Relaxed structures from a DFT study of these cases:
- an O vacancy with added F near the interface of amorphous Al2O3 on β-Ga2O3(-201)
- an O vacancy near the interface of amorphous Al2O3 on β-Ga2O3(-201)

They can include metastable forms and reference structures, such as a clean host or a free molecule. Learned potentials proposed many of the starting structures, and made any amorphous part.

A periodic cell (Al48FGa60O162, net moment 1 μB), relaxed in r2SCAN:
271
Lattice="10.5862 0 0 0.3246 10.5813 0 0 0 25.3893" pbc="T T T"
Al 0.423 9.95 0.033
Ga 5.914 8.7 0.117
Ga 3.641 6.673 0.216
Ga 9.843 2.262 0.349
Ga 7.79 0.148 0.439
Ga 1.657 4.241 0.448
O 3.346 4.864 0.821
O 5.411 6.954 0.78
O 7.564 9.072 1.027
O 0.953 2.674 1.084
O 0.363 5.518 1.085
O 4.724 9.958 1.11
O 9.557 0.476 1.183
O 3.843 1.915 1.249
O 6.171 4.03 1.186
O 8.347 6.135 1.179
O 6.621 1.44 1.278
O 2.573 7.699 1.288
O 10.455 8.497 1.313
O 1.814 10.437 1.318
O 8.771 3.393 1.405
Ga 6.42 5.896 2.021
Ga 4.311 3.77 2.091
Ga 2.049 1.607 2.236
Ga 8.657 8.029 2.188
Ga 3.182 9.28 2.171
Ga 1.009 7.19 2.255
Ga 5.038 0.795 2.423
Ga 7.241 2.904 2.504
Ga 9.352 4.949 2.494
Ga 10.817 10.115 2.635
O 4.911 5.317 3.131
O 2.737 3.216 3.163
O 7.092 7.363 3.156
O 3.292 0.387 3.305
O 5.479 2.526 3.345
O 9.871 6.719 3.266
O 7.649 4.635 3.376
O 2.049 6.034 3.432
O 4.263 8.191 3.419
O 1.465 8.835 3.412
O 0.605 1.079 3.49
O 9.23 9.45 3.451
O 6.433 10.257 3.508
O 8.308 1.765 3.602
O 10.502 3.927 3.569
Ga 3.761 6.5 3.963
Ga 5.963 8.537 4.018
Ga 1.639 4.361 4.076
Ga 7.77 0.102 4.161
Ga 9.99 2.264 4.158
Ga 9.753 6.88 5.141
Ga 3.191 0.52 5.163
Ga 5.374 2.645 5.205
Ga 7.559 4.764 5.225
Ga 1.38 8.953 5.255
O 4.895 0.953 5.721
O 9.268 5.203 5.732
O 0.851 7.275 5.742
O 7.074 3.075 5.757
O 3.068 9.428 5.752
O 4.222 3.844 5.94
O 1.492 4.486 5.939
O 6.408 5.964 5.944
O 3.664 6.605 5.868
O 8.608 8.057 5.947
O 5.861 8.708 5.9
O 7.686 0.257 6
O 2.061 1.718 5.963
O 9.871 2.389 6.003
O 10.792 10.168 5.979
Ga 4.856 5.381 6.945
Ga 4.103 8.35 6.945
Ga 0.507 1.133 6.988
Ga 8.111 2.024 7.021
Ga 2.683 3.252 6.977
Ga 10.295 4.141 6.994
Ga 1.905 6.231 6.961
Ga 7.056 7.488 6.96
Ga 9.237 9.586 6.989
Ga 6.26 10.48 6.98
O 9.326 0.773 8.006
O 6.554 1.44 8.008
O 0.928 2.898 7.996
O 8.739 3.568 8.016
O 3.116 5.021 7.986
O 0.358 5.657 8.006
O 5.287 7.122 7.973
O 2.534 7.776 7.955
O 7.469 9.226 7.99
O 4.722 9.887 7.979
O 1.553 0.06 8.21
O 3.735 2.188 8.2
O 5.904 4.318 8.203
O 8.095 6.419 8.208
O 10.281 8.519 8.214
Ga 3.249 0.504 8.759
Ga 5.414 2.645 8.788
Ga 7.586 4.759 8.804
Ga 9.787 6.845 8.792
Ga 1.392 8.958 8.771
Ga 5.201 7.248 9.842
Ga 9.225 0.904 9.865
Ga 0.818 3.037 9.858
Ga 3.009 5.147 9.857
Ga 7.376 9.356 9.855
O 0.339 1.347 10.404
O 2.522 3.461 10.398
O 4.704 5.579 10.425
O 6.894 7.674 10.415
O 9.069 9.799 10.412
O 3.15 0.635 10.617
O 8.069 2.11 10.627
O 5.326 2.772 10.648
O 10.246 4.233 10.626
O 1.852 6.336 10.648
O 4.033 8.438 10.599
O 1.283 9.085 10.628
O 6.219 10.572 10.598
O 7.502 4.885 10.668
O 9.691 6.981 10.655
Ga 1.387 0.273 11.627
Ga 6.516 1.524 11.639
Ga 2.488 7.866 11.648
Ga 4.674 9.981 11.609
Ga 3.565 2.409 11.657
Ga 8.7 3.65 11.657
Ga 5.733 4.522 11.702
Ga 0.292 5.758 11.679
Ga 7.926 6.622 11.707
Ga 10.116 8.728 11.66
O 2.021 1.803 12.632
O 10.742 10.275 12.627
O 4.775 1.174 12.693
O 6.967 3.289 12.733
O 4.163 3.954 12.658
O 6.362 6.056 12.694
O 8.561 8.166 12.661
O 2.918 9.604 12.652
O 7.56 0.444 12.833
O 9.752 2.572 12.83
O 1.338 4.674 12.847
O 9.155 5.401 12.769
O 0.714 7.521 12.765
O 5.722 8.905 12.804
O 3.5 6.836 12.923
Ga 9.26 0.893 13.352
Ga 0.86 2.997 13.389
Ga 5.198 7.266 13.439
Ga 7.399 9.348 13.403
Ga 3.006 5.147 13.457
Al 2.86 9.723 14.424
Al 4.714 1.218 14.497
Al 6.935 3.369 14.533
Al 9.187 5.471 14.597
Al 0.597 7.628 14.578
O 4.521 10.158 14.907
O 6.345 1.745 14.996
O 1.366 0.233 15.136
O 8.593 3.851 15.079
O 0.236 5.958 15.11
O 2.211 8.211 15.104
O 9.147 0.967 15.192
O 0.786 2.907 15.218
O 5.714 4.516 15.206
O 7.315 9.491 15.246
O 3.576 2.327 15.309
O 2.933 5.054 15.266
O 8.069 6.666 15.302
O 5.4 7.366 15.272
O 10.039 8.747 15.389
Al 6.482 6.068 15.901
Al 1.922 1.714 15.998
Al 7.364 0.653 16.088
Al 4.114 3.888 16.096
Al 5.614 9.046 16.144
Al 9.708 2.694 16.223
Al 10.582 10.337 16.179
Al 1.408 5.135 16.442
Al 8.514 8.277 16.417
Al 2.416 8.254 16.893
O 5.715 0.094 17.117
O 0.211 1.324 17.133
O 8.02 2.222 17.07
O 4.035 8.977 17.14
O 10.525 4.149 17.19
O 8.778 10.179 17.232
O 1.569 6.753 17.345
O 6.799 8.052 17.323
O 2.695 4.139 17.415
O 6.969 5.245 17.375
O 1.122 9.396 17.431
O 2.722 1.075 17.498
O 5.143 3.495 17.684
O 9.359 7.182 17.691
Al 4.127 0.07 17.997
Al 7.028 3.41 18.078
Al 1.273 0.332 18.264
Al 8.234 5.957 18.355
Al 7.745 0.501 18.737
Al 3.833 4.071 18.73
Al 0.364 7.412 18.7
Al 10.221 4.116 18.914
O 8.477 4.263 18.973
Al 6.616 8.254 19.096
O 6.751 1.96 19.219
F 3.062 9.926 19.181
O 10.67 5.747 19.563
O 4.645 0.504 19.708
O 4.167 5.535 19.662
O 7.488 6.803 19.715
O 1.979 7.747 19.74
O 4.916 8.299 19.701
O 7.56 9.615 19.688
O 0.738 0.234 19.906
O 9.099 0.743 19.907
O 0.418 2.93 19.933
O 10.229 8.565 19.94
O 3.472 2.93 20.032
Al 3.572 7.144 20.1
Al 5.319 2.08 20.32
Al 4.28 9.752 20.67
Al 1.927 3.102 20.84
Al 1.11 9.005 20.946
Al 8.984 9.55 20.914
Al 10.45 1.388 20.994
O 5.826 3.746 21.006
Al 4.996 5.304 21.344
Al 0.295 5.835 21.308
Al 7.944 6.488 21.396
O 1.639 4.688 21.693
O 2.786 9.473 21.74
O 4.02 6.858 21.799
O 1.512 1.825 21.95
O 9.204 5.246 21.855
O 5.405 1.533 22.038
O 8.589 8.021 21.957
O 10.501 10.243 21.956
O 6.354 6.275 22.063
O 0.807 7.348 22.057
O 5.379 9.361 22.061
O 9.4 2.224 22.265
O 8.06 10.54 22.306
Al 6.066 0.058 22.736
Al 5.58 3.168 22.811
O 4.259 4.428 22.783
Al 5.401 7.676 22.795
Al 8.838 3.769 22.927
Al 9.167 0.635 23.24
Al 2.62 4.781 23.189
O 7.158 3.746 23.55
Al 3.053 9.426 23.526
Al 1.691 1.725 23.686
Al 8.559 8.281 23.707
Al 0.917 7.377 23.789
O 6.837 7.997 23.972
O 3.008 0.544 24.096
O 2.026 3.411 24.149
O 2.137 6.138 24.239
O 4.197 8.163 24.181
O 9.801 7.04 24.278
O 1.479 8.968 24.268
O 0.184 1.037 24.359
O 9.733 4.143 24.423
O 9.351 9.726 24.417
O 5.228 2.451 24.454
O 6.134 10.508 24.5
O 8.209 1.665 24.683
Al 4.441 0.988 25.145
Al 6.785 2.887 25.185
Al 9.541 5.645 25.322

A periodic cell (Al48FGa60O162, net moment 1 μB), relaxed in r2SCAN:
271
Lattice="10.5862 0 0 0.3246 10.5813 0 0 0 25.3893" pbc="T T T"
Al 0.434 9.909 0.048
Ga 5.943 8.669 0.095
Ga 3.672 6.634 0.222
Ga 9.854 2.235 0.372
Ga 7.801 0.125 0.455
Ga 1.675 4.23 0.457
O 5.444 6.926 0.775
O 3.361 4.846 0.858
O 7.583 9.045 1.022
O 0.965 2.658 1.099
O 0.373 5.505 1.084
O 4.744 9.935 1.108
O 9.564 0.443 1.2
O 6.182 4 1.191
O 8.355 6.112 1.192
O 6.626 1.414 1.288
O 3.856 1.89 1.255
O 2.595 7.671 1.286
O 10.47 8.469 1.32
O 1.827 10.409 1.323
O 8.79 3.372 1.425
Ga 6.438 5.875 2.03
Ga 4.326 3.747 2.107
Ga 2.065 1.587 2.24
Ga 8.671 8.007 2.191
Ga 3.2 9.256 2.168
Ga 1.027 7.167 2.258
Ga 5.048 0.776 2.43
Ga 7.252 2.887 2.51
Ga 9.366 4.931 2.505
Ga 10.831 10.094 2.646
O 4.931 5.299 3.144
O 2.753 3.191 3.181
O 7.106 7.348 3.165
O 3.302 0.366 3.307
O 9.884 6.701 3.271
O 5.489 2.51 3.352
O 7.657 4.621 3.381
O 2.063 6.016 3.437
O 4.276 8.173 3.419
O 1.478 8.814 3.415
O 0.618 1.06 3.497
O 9.242 9.428 3.46
O 6.446 10.24 3.511
O 8.318 1.748 3.608
O 10.516 3.912 3.578
Ga 3.774 6.484 3.966
Ga 5.974 8.522 4.021
Ga 1.653 4.343 4.082
Ga 7.782 0.085 4.164
Ga 10.002 2.248 4.159
Ga 9.754 6.879 5.142
Ga 3.192 0.518 5.163
Ga 5.376 2.643 5.209
Ga 7.56 4.764 5.227
Ga 1.383 8.949 5.257
O 4.895 0.951 5.723
O 9.269 5.202 5.735
O 0.852 7.273 5.747
O 7.076 3.074 5.76
O 3.07 9.427 5.754
O 4.224 3.845 5.942
O 1.495 4.486 5.943
O 6.41 5.965 5.947
O 3.667 6.604 5.87
O 5.863 8.707 5.902
O 7.688 0.255 6.001
O 2.063 1.718 5.964
O 9.873 2.387 6.004
O 8.61 8.057 5.95
O 10.794 10.166 5.979
Ga 4.857 5.383 6.947
Ga 4.106 8.351 6.944
Ga 0.508 1.134 6.988
Ga 8.113 2.025 7.02
Ga 2.684 3.253 6.979
Ga 10.297 4.142 6.993
Ga 1.906 6.232 6.962
Ga 7.058 7.49 6.962
Ga 9.238 9.588 6.99
Ga 6.261 10.481 6.979
O 9.326 0.776 8.005
O 6.554 1.443 8.007
O 0.928 2.902 7.995
O 8.74 3.571 8.017
O 3.117 5.026 7.988
O 0.359 5.658 8.009
O 5.288 7.127 7.975
O 2.536 7.779 7.958
O 7.468 9.229 7.99
O 4.723 9.889 7.981
O 1.553 0.065 8.21
O 3.736 2.192 8.2
O 5.904 4.322 8.205
O 8.096 6.424 8.21
O 10.281 8.523 8.215
Ga 3.25 0.509 8.756
Ga 5.415 2.649 8.787
Ga 7.587 4.764 8.803
Ga 9.788 6.85 8.792
Ga 1.393 8.962 8.77
Ga 5.194 7.267 9.84
Ga 9.217 0.921 9.861
Ga 0.809 3.056 9.854
Ga 3.001 5.167 9.857
Ga 7.369 9.374 9.853
O 0.329 1.367 10.4
O 2.513 3.482 10.395
O 4.695 5.6 10.426
O 6.886 7.694 10.416
O 9.061 9.817 10.409
O 5.886 0.012 10.591
O 3.142 0.654 10.613
O 8.06 2.13 10.617
O 5.317 2.79 10.645
O 10.237 4.255 10.623
O 1.844 6.359 10.646
O 4.027 8.457 10.6
O 1.275 9.104 10.625
O 7.493 4.907 10.667
O 9.685 7.002 10.654
Ga 1.377 0.295 11.62
Ga 6.508 1.544 11.634
Ga 8.691 3.67 11.649
Ga 2.477 7.89 11.646
Ga 4.666 10.005 11.604
Ga 3.557 2.43 11.652
Ga 5.723 4.545 11.7
Ga 0.282 5.782 11.677
Ga 7.917 6.645 11.705
Ga 10.108 8.75 11.658
O 2.008 1.828 12.623
O 4.149 3.979 12.65
O 2.908 9.627 12.646
O 10.732 10.3 12.62
O 4.764 1.193 12.69
O 6.959 3.312 12.72
O 6.349 6.084 12.696
O 8.554 8.189 12.66
O 7.552 0.467 12.826
O 9.739 2.595 12.822
O 1.327 4.703 12.843
O 9.146 5.43 12.765
O 0.707 7.551 12.772
O 5.716 8.937 12.804
O 3.485 6.864 12.927
Ga 9.251 0.916 13.35
Ga 0.847 3.024 13.375
Ga 5.182 7.302 13.429
Ga 7.396 9.372 13.404
Ga 2.995 5.171 13.453
Al 2.837 9.758 14.414
Al 4.704 1.24 14.493
Al 6.924 3.393 14.516
Al 9.172 5.512 14.591
Al 0.586 7.668 14.586
O 4.498 10.179 14.909
O 6.335 1.775 14.983
O 1.337 0.27 15.107
O 8.577 3.892 15.066
O 0.221 5.998 15.113
O 2.198 8.257 15.124
O 9.129 1.009 15.186
O 0.773 2.957 15.204
O 5.688 4.539 15.16
O 7.309 9.51 15.244
O 3.555 2.36 15.28
O 2.916 5.09 15.265
O 8.044 6.698 15.299
O 5.368 7.406 15.272
O 10.028 8.786 15.401
Al 6.445 6.085 15.846
Al 1.901 1.743 15.963
Al 7.346 0.697 16.104
Al 4.093 3.916 16.076
Al 5.6 9.075 16.143
Al 9.69 2.737 16.205
Al 10.551 10.385 16.191
Al 1.395 5.178 16.44
Al 8.491 8.336 16.424
Al 2.385 8.335 16.913
O 5.704 0.147 17.05
O 0.206 1.383 17.102
O 8.011 2.282 17.056
O 10.503 4.193 17.185
O 4.004 9.056 17.205
O 8.767 10.231 17.231
O 6.869 5.303 17.347
O 1.541 6.817 17.341
O 6.778 8.118 17.34
O 2.736 1.075 17.437
O 2.671 4.184 17.425
O 1.099 9.487 17.453
O 5.109 3.499 17.628
O 9.322 7.226 17.702
Al 4.161 0.152 17.921
Al 6.97 3.431 18.05
Al 1.279 0.437 18.261
Al 8.121 6.039 18.314
Al 3.834 4.078 18.718
Al 0.356 7.412 18.699
Al 7.801 0.562 18.8
Al 10.112 4.225 18.881
O 8.38 4.344 18.931
Al 6.584 8.316 19.115
O 6.673 1.961 19.162
F 2.649 9.985 19.417
O 10.603 5.805 19.574
O 4.521 0.464 19.666
O 4.263 5.506 19.655
O 7.445 6.853 19.716
O 4.859 8.322 19.68
O 7.562 9.648 19.692
O 1.175 1.36 19.754
O 2.011 7.603 19.8
O 9.138 0.706 19.901
O 10.377 8.658 19.907
O 3.508 2.928 20.016
O 0.2 3.169 20.097
Al 3.627 7.079 20.108
Al 5.28 2.055 20.304
Al 4.218 9.725 20.684
Al 1.897 2.928 20.751
Al 9.067 9.624 20.844
Al 10.367 1.401 21.002
O 5.855 3.694 21.025
Al 1.177 8.745 21.069
Al 0.324 5.71 21.309
Al 5.05 5.258 21.362
Al 7.984 6.488 21.37
O 1.699 4.613 21.651
O 4.072 6.814 21.804
O 2.786 9.374 21.808
O 9.21 5.204 21.856
O 8.682 8.015 21.894
O 10.632 10.261 21.863
O 5.418 1.471 22.01
O 5.393 9.331 22.031
O 1.477 1.855 22.051
O 6.408 6.247 22.065
O 0.806 7.238 22.097
O 9.367 2.188 22.312
O 8.12 10.481 22.337
Al 6.105 0.006 22.718
Al 5.596 3.111 22.808
O 4.302 4.394 22.803
Al 5.435 7.648 22.781
Al 8.83 3.748 22.943
Al 2.644 4.71 23.162
Al 9.204 0.614 23.27
O 7.157 3.71 23.569
Al 8.6 8.28 23.646
Al 3.067 9.382 23.583
Al 1.705 1.707 23.746
Al 0.932 7.301 23.837
O 6.881 7.989 23.936
O 3.014 0.501 24.128
O 2.062 3.389 24.193
O 2.174 6.079 24.236
O 4.237 8.129 24.191
O 9.802 7.01 24.28
O 1.487 8.905 24.287
O 0.196 1.003 24.392
O 5.238 2.395 24.448
O 9.736 4.119 24.434
O 9.407 9.691 24.404
O 6.151 10.467 24.488
O 8.22 1.63 24.709
Al 4.46 0.94 25.157
Al 6.783 2.852 25.19
Al 9.536 5.621 25.329

A periodic cell (Al48FGa60O162, net moment 1 μB), relaxed in r2SCAN:
271
Lattice="10.5862 0 0 0.3246 10.5813 0 0 0 25.3893" pbc="T T T"
Al 0.472 9.957 0.027
Ga 5.971 8.707 0.133
Ga 3.678 6.678 0.213
Ga 9.884 2.271 0.346
Ga 7.833 0.163 0.421
Ga 1.687 4.252 0.445
O 3.374 4.875 0.833
O 5.448 6.961 0.785
O 7.608 9.097 1.046
O 0.981 2.692 1.099
O 0.398 5.535 1.084
O 4.768 9.964 1.117
O 9.6 0.485 1.184
O 6.199 4.046 1.2
O 8.389 6.147 1.166
O 6.664 1.453 1.289
O 3.878 1.924 1.252
O 2.612 7.705 1.29
O 10.492 8.505 1.314
O 1.854 10.443 1.318
O 8.785 3.398 1.392
Ga 6.446 5.898 2.026
Ga 4.338 3.778 2.095
Ga 2.08 1.612 2.234
Ga 1.04 7.195 2.245
Ga 8.693 8.034 2.184
Ga 3.217 9.287 2.167
Ga 5.072 0.8 2.424
Ga 7.267 2.908 2.512
Ga 9.375 4.956 2.475
Ga 10.845 10.12 2.629
O 4.936 5.323 3.144
O 2.764 3.22 3.174
O 7.12 7.368 3.158
O 3.318 0.392 3.304
O 9.891 6.723 3.263
O 5.501 2.53 3.35
O 7.674 4.643 3.374
O 2.067 6.042 3.436
O 4.285 8.198 3.426
O 1.49 8.84 3.411
O 0.634 1.082 3.495
O 9.263 9.452 3.461
O 6.455 10.263 3.521
O 8.332 1.771 3.61
O 10.516 3.935 3.566
Ga 3.778 6.507 3.962
Ga 5.987 8.541 4.017
Ga 1.654 4.366 4.07
Ga 7.797 0.105 4.158
Ga 10.017 2.269 4.154
Ga 9.751 6.886 5.131
Ga 3.19 0.524 5.157
Ga 5.373 2.648 5.204
Ga 7.56 4.77 5.219
Ga 1.378 8.958 5.248
O 4.889 0.959 5.729
O 9.265 5.212 5.737
O 0.844 7.283 5.747
O 7.071 3.083 5.76
O 3.062 9.436 5.758
O 4.218 3.843 5.944
O 1.488 4.489 5.936
O 6.403 5.962 5.948
O 3.66 6.609 5.87
O 8.602 8.057 5.949
O 5.858 8.71 5.902
O 7.684 0.26 6
O 2.058 1.717 5.968
O 9.871 2.392 6.001
O 10.789 10.168 5.984
Ga 4.847 5.381 6.944
Ga 4.095 8.35 6.941
Ga 0.501 1.135 6.987
Ga 8.103 2.024 7.014
Ga 2.676 3.252 6.975
Ga 10.288 4.142 6.988
Ga 1.896 6.233 6.955
Ga 7.047 7.489 6.958
Ga 9.229 9.588 6.986
Ga 6.251 10.48 6.975
O 9.313 0.774 8.005
O 6.546 1.438 8.012
O 0.916 2.898 7.995
O 8.73 3.567 8.016
O 3.101 5.02 7.985
O 0.348 5.657 8.007
O 5.273 7.121 7.973
O 2.525 7.777 7.96
O 7.455 9.226 7.991
O 4.714 9.885 7.987
O 1.537 0.064 8.219
O 3.719 2.188 8.209
O 5.885 4.315 8.212
O 8.075 6.42 8.213
O 10.263 8.522 8.22
Ga 3.237 0.503 8.759
Ga 5.401 2.639 8.791
Ga 7.571 4.754 8.797
Ga 9.77 6.844 8.782
Ga 1.377 8.958 8.765
Ga 5.162 7.245 9.835
Ga 9.186 0.905 9.858
Ga 0.783 3.036 9.852
Ga 2.971 5.143 9.851
Ga 7.336 9.358 9.851
O 0.297 1.35 10.409
O 2.484 3.461 10.402
O 4.662 5.58 10.428
O 6.85 7.68 10.423
O 9.027 9.803 10.416
O 3.115 0.635 10.622
O 8.027 2.103 10.631
O 10.202 4.23 10.618
O 1.813 6.336 10.64
O 9.645 6.98 10.648
O 4 8.435 10.609
O 1.246 9.087 10.625
O 6.179 10.569 10.608
O 5.285 2.758 10.656
O 7.459 4.876 10.663
Ga 1.345 0.271 11.621
Ga 6.474 1.517 11.65
Ga 8.656 3.647 11.65
Ga 2.443 7.866 11.64
Ga 4.632 9.981 11.616
Ga 3.523 2.401 11.665
Ga 5.689 4.511 11.693
Ga 0.246 5.758 11.663
Ga 7.883 6.618 11.696
Ga 10.068 8.727 11.65
O 1.971 1.802 12.632
O 10.702 10.268 12.631
O 4.72 1.147 12.727
O 6.912 3.272 12.738
O 4.119 3.952 12.654
O 6.318 6.047 12.683
O 0.652 7.515 12.749
O 8.513 8.162 12.667
O 2.869 9.601 12.656
O 7.513 0.441 12.844
O 9.701 2.572 12.83
O 1.287 4.674 12.826
O 9.098 5.391 12.759
O 5.667 8.92 12.833
O 3.446 6.841 12.927
Ga 9.217 0.89 13.341
Ga 0.809 3.003 13.374
Ga 2.952 5.144 13.438
Ga 5.152 7.259 13.406
Ga 7.356 9.344 13.417
Al 2.764 9.708 14.424
Al 4.647 1.173 14.533
Al 6.864 3.348 14.534
Al 9.117 5.452 14.584
Al 0.493 7.618 14.555
O 6.279 1.725 15.029
O 4.404 10.117 15.005
O 1.312 0.259 15.133
O 8.521 3.838 15.083
O 10.747 5.944 15.084
O 2.089 8.21 15.095
O 9.089 0.969 15.183
O 0.723 2.939 15.208
O 5.655 4.508 15.206
O 2.856 5.045 15.242
O 5.404 7.353 15.237
O 3.52 2.327 15.3
O 8.017 6.648 15.313
O 7.239 9.519 15.26
O 9.953 8.747 15.386
Al 6.44 6.037 15.906
Al 1.85 1.751 15.976
Al 7.36 0.66 16.085
Al 4.043 3.9 16.087
Al 9.652 2.7 16.233
Al 5.59 9.025 16.164
Al 10.513 10.34 16.183
Al 1.327 5.12 16.428
Al 8.47 8.269 16.448
Al 2.262 8.169 16.892
O 4.068 8.179 16.955
O 5.521 0.05 17.134
O 0.138 1.325 17.12
O 7.975 2.22 17.083
O 10.473 4.136 17.196
O 8.711 10.192 17.238
O 1.398 6.718 17.336
O 6.784 8.066 17.328
O 2.673 4.232 17.423
O 6.903 5.23 17.398
O 1.065 9.422 17.378
O 2.636 1.313 17.541
O 5.077 3.46 17.658
O 9.295 7.168 17.717
Al 4.135 0.528 18.091
Al 6.971 3.399 18.082
Al 1.244 0.351 18.234
F 3.363 9.723 18.341
Al 8.179 5.935 18.374
Al 3.824 4.15 18.724
Al 0.306 7.38 18.723
Al 7.797 0.559 18.82
Al 10.202 4.096 18.932
O 8.448 4.245 18.977
Al 6.632 8.285 19.104
O 6.624 1.945 19.184
O 10.668 5.73 19.581
O 2.052 7.819 19.645
O 4.229 5.592 19.653
O 7.466 6.807 19.73
O 4.944 8.372 19.719
O 7.541 9.648 19.701
O 4.443 0.608 19.831
O 1.131 0.181 19.922
O 9.111 0.712 19.921
O 0.461 2.894 19.884
O 10.283 8.594 19.909
O 3.512 3.021 20.044
Al 3.618 7.197 20.096
Al 5.294 2.158 20.392
Al 1.944 3.092 20.831
Al 1.219 9.105 20.834
Al 4.41 9.754 20.779
Al 10.532 1.284 20.876
Al 9.05 9.621 20.866
O 5.872 3.786 21.033
Al 0.323 5.828 21.325
Al 5.039 5.345 21.356
Al 7.985 6.508 21.406
O 1.666 4.676 21.692
O 2.904 9.442 21.74
O 4.091 6.9 21.791
O 1.588 1.828 21.95
O 9.236 5.249 21.86
O 8.647 8.044 21.923
O 10.607 10.25 21.915
O 0.885 7.338 22.015
O 5.485 1.565 22.074
O 6.41 6.283 22.102
O 5.516 9.378 22.105
O 9.501 2.225 22.249
O 8.151 10.539 22.339
Al 6.173 0.1 22.777
Al 5.642 3.215 22.848
O 4.305 4.462 22.799
Al 5.481 7.688 22.827
Al 8.909 3.751 22.923
Al 9.276 0.656 23.211
Al 2.653 4.778 23.186
Al 3.11 9.431 23.537
O 7.227 3.765 23.567
Al 1.747 1.732 23.673
Al 0.976 7.393 23.743
Al 8.628 8.321 23.669
O 6.916 8.014 23.995
O 3.073 0.552 24.096
O 2.077 3.415 24.161
O 2.189 6.15 24.229
O 4.265 8.179 24.19
O 9.861 7.062 24.25
O 1.537 8.974 24.261
O 0.251 1.042 24.363
O 9.796 4.158 24.425
O 9.428 9.743 24.411
O 5.288 2.482 24.477
O 6.212 10.538 24.532
O 8.268 1.683 24.685
Al 4.497 1.013 25.15
Al 6.856 2.911 25.205
Al 9.588 5.676 25.301
